Relaxed crystal structures

Pt7Te13 (P3), relaxed in r2SCAN+rVV10:
{"group": "P3", "cell": {"a": 10.629, "c": 5.321}, "sites": [["Pt", "3d", 0.1953, 0.2441, -0.0003], ["Pt", "3d", 0.6206, 0.5255, 0], ["Pt", "1b", "1/3", "2/3", -0.0072], ["Te", "3d", 0.2848, 0.8563, 0.2567], ["Te", "3d", 0.7136, 0.1401, 0.2544], ["Te", "3d", 0.8169, 0.7713, 0.7596], ["Te", "3d", 0.3881, 0.4831, 0.7351], ["Te", "1c", "2/3", "1/3", 0.745]]}

Pt8Te (P-3m1), relaxed in r2SCAN+rVV10:
{"group": "P-3m1", "cell": {"a": 5.466, "c": 12.639}, "sites": [["Pt", "2c", 0, 0, 0.2764], ["Pt", "6i", 0.5038, 0.4962, 0.2783], ["Pt", "2d", "1/3", "2/3", 0.9051], ["Pt", "6i", 0.1665, 0.8335, 0.0908], ["Te", "2d", "1/3", "2/3", 0.4381]]}

Pt3Te2 (R-3m), relaxed in r2SCAN+rVV10:
{"group": "R-3m", "cell": {"a": 4.019, "c": 23.416}, "sites": [["Pt", "3a", 0, 0, 0], ["Pt", "6c", 0, 0, 0.3905], ["Te", "6c", 0, 0, 0.2272]]}

Pt7Te (I4/mmm), relaxed in r2SCAN+rVV10:
{"group": "I4/mmm", "cell": {"a": 3.901, "c": 36.315}, "sites": [["Pt", "4c", 0, 0.5, 0], ["Pt", "4e", 0, 0, 0.0538], ["Pt", "4e", 0, 0, 0.445], ["Pt", "8g", 0, 0.5, 0.109], ["Pt", "4e", 0, 0, 0.1649], ["Pt", "4e", 0, 0, 0.3375], ["Te", "4e", 0, 0, 0.2328]]}

Pt7Te (I4/mmm), relaxed in r2SCAN+rVV10:
{"group": "I4/mmm", "cell": {"a": 3.93, "c": 35.573}, "sites": [["Pt", "2a", 0, 0, 0], ["Pt", "2b", 0, 0, 0.5], ["Pt", "8g", 0, 0.5, 0.0548], ["Pt", "4e", 0, 0, 0.1114], ["Pt", "4e", 0, 0, 0.391], ["Pt", "8g", 0, 0.5, 0.1673], ["Te", "4e", 0, 0, 0.2164]]}

Pt3Te2 (R32), relaxed in r2SCAN+rVV10:
{"group": "R32", "cell": {"a": 6.726, "c": 8.015}, "sites": [["Pt", "9d", 0.2438, 0, 0], ["Te", "6c", 0, 0, 0.2706]]}

PtTe (R-3m), relaxed in r2SCAN:
{"group": "R-3m", "cell": {"a": 3.979, "c": 20.67}, "sites": [["Pt", "6c", 0, 0, 0.3693], ["Te", "6c", 0, 0, 0.0956]]}

Pt5Te4 (I4/m), relaxed in r2SCAN:
{"group": "I4/m", "cell": {"a": 10.265, "c": 3.924}, "sites": [["Pt", "2a", 0, 0, 0], ["Pt", "8h", 0.3872, 0.3502, 0], ["Te", "8h", 0.1303, 0.3179, 0]]}

Pt14Te13 (R3), relaxed in r2SCAN+rVV10:
{"group": "R3", "cell": {"a": 10.426, "c": 20.207}, "sites": [["Pt", "9b", 0.187, 0.2307, 0.0334], ["Pt", "9b", 0.6112, 0.5164, 0.037], ["Pt", "3a", 0, 0, 0.3683], ["Pt", "9b", 0.8001, 0.7534, 0.9641], ["Pt", "9b", 0.3766, 0.4716, 0.9622], ["Pt", "3a", 0, 0, 0.6293], ["Te", "9b", 0.2792, 0.8569, 0.095], ["Te", "9b", 0.7242, 0.144, 0.0974], ["Te", "3a", 0, 0, 0.9129], ["Te", "9b", 0.2965, 0.8595, 0.8995], ["Te", "9b", 0.7162, 0.1459, 0.8989]]}

Pt18Te17 (Cm), relaxed in r2SCAN+rVV10:
{"group": "Cm", "cell": {"a": 20.523, "b": 11.846, "c": 7.109, "beta": 108.66}, "sites": [["Pt", "2a", 0.12, 0, 0.1], ["Pt", "2a", 0.456, 0, 0.1147], ["Pt", "2a", 0.7871, 0, 0.1114], ["Pt", "4b", 0.1219, 0.3351, 0.1129], ["Pt", "4b", 0.4537, 0.334, 0.0994], ["Pt", "4b", 0.7886, 0.3327, 0.115], ["Pt", "2a", 0.873, 0, 0.8912], ["Pt", "2a", 0.2094, 0, 0.8937], ["Pt", "2a", 0.5417, 0, 0.8919], ["Pt", "4b", 0.8748, 0.3347, 0.8936], ["Pt", "4b", 0.208, 0.3327, 0.8919], ["Pt", "4b", 0.5428, 0.3302, 0.8921], ["Te", "2a", 0.3648, 0, 0.2958], ["Te", "2a", 0.6982, 0, 0.2999], ["Te", "4b", 0.0301, 0.3281, 0.2936], ["Te", "4b", 0.3667, 0.3356, 0.293], ["Te", "4b", 0.6946, 0.3357, 0.292], ["Te", "2a", 0.9681, 0, 0.7275], ["Te", "2a", 0.2994, 0, 0.7127], ["Te", "2a", 0.6326, 0, 0.7082], ["Te", "4b", 0.9653, 0.3349, 0.7035], ["Te", "4b", 0.2976, 0.3325, 0.7044], ["Te", "4b", 0.6325, 0.3327, 0.7012]]}
